Relaxed crystal structures

Ca2BeF6 (C2), relaxed in HSE06:
{"group": "C2", "cell": {"a": 14.657, "b": 3.925, "c": 3.925, "beta": 95.4}, "sites": [["Be", "2a", 0, 0, 0], ["Ca", "4c", 0.1578, 0.663, 0.7255], ["F", "4c", 0.0665, 0.1887, 0.7862], ["F", "4c", 0.0677, 0.7586, 0.2187], ["F", "4c", 0.2495, 0.155, 0.7455]]}

Na2ThF6 (P-62m), relaxed in HSE06:
{"group": "P-62m", "cell": {"a": 6.012, "c": 3.828}, "sites": [["Th", "1a", 0, 0, 0], ["Na", "2d", "1/3", "2/3", 0.5], ["F", "3f", 0.6241, 0, 0], ["F", "3g", 0.2507, 0, 0.5]]}

SrBe2F6 (P2), relaxed in r2SCAN:
{"group": "P2", "cell": {"a": 4.174, "b": 4.328, "c": 6.307, "beta": 97.66}, "sites": [["Sr", "1a", 0, 0, 0], ["Be", "2e", 0.2882, 0.6593, 0.646], ["F", "1b", 0, 0.8238, 0.5], ["F", "1d", 0.5, 0.4863, 0.5], ["F", "2e", 0.4804, 0.9121, 0.7782], ["F", "2e", 0.1278, 0.4699, 0.8087]]}

CaBe2F6 (P2), relaxed in r2SCAN:
{"group": "P2", "cell": {"a": 3.979, "b": 4.008, "c": 6.36, "beta": 97.25}, "sites": [["Ca", "1a", 0, 0, 0], ["Be", "2e", 0.2862, 0.6691, 0.6486], ["F", "1b", 0, 0.8572, 0.5], ["F", "1d", 0.5, 0.4795, 0.5], ["F", "2e", 0.4943, 0.9267, 0.7899], ["F", "2e", 0.1003, 0.4748, 0.8095]]}

SrBe2F6 (C2), relaxed in r2SCAN:
{"group": "C2", "cell": {"a": 14.004, "b": 4.124, "c": 4.381, "beta": 115.64}, "sites": [["Sr", "2a", 0, 0, 0], ["Be", "4c", 0.178, 0.6586, 0.8879], ["F", "4c", 0.1031, 0.4887, 0.0136], ["F", "4c", 0.1067, 0.8695, 0.5902], ["F", "4c", 0.2488, 0.9099, 0.1709]]}

SrBe2F6 (P2), relaxed in HSE06:
{"group": "P2", "cell": {"a": 4.191, "b": 4.398, "c": 6.326, "beta": 97.85}, "sites": [["Sr", "1a", 0, 0, 0], ["Be", "2e", 0.289, 0.6527, 0.6473], ["F", "1b", 0, 0.8099, 0.5], ["F", "1d", 0.5, 0.4867, 0.5], ["F", "2e", 0.4782, 0.9035, 0.779], ["F", "2e", 0.1335, 0.4639, 0.8097]]}

CaBe2F6 (P2), relaxed in HSE06:
{"group": "P2", "cell": {"a": 4.013, "b": 4.091, "c": 6.352, "beta": 97.68}, "sites": [["Ca", "1a", 0, 0, 0], ["Be", "2e", 0.2883, 0.6605, 0.6498], ["F", "1b", 0, 0.8393, 0.5], ["F", "1d", 0.5, 0.4781, 0.5], ["F", "2e", 0.4942, 0.9163, 0.7893], ["F", "2e", 0.1109, 0.468, 0.8119]]}
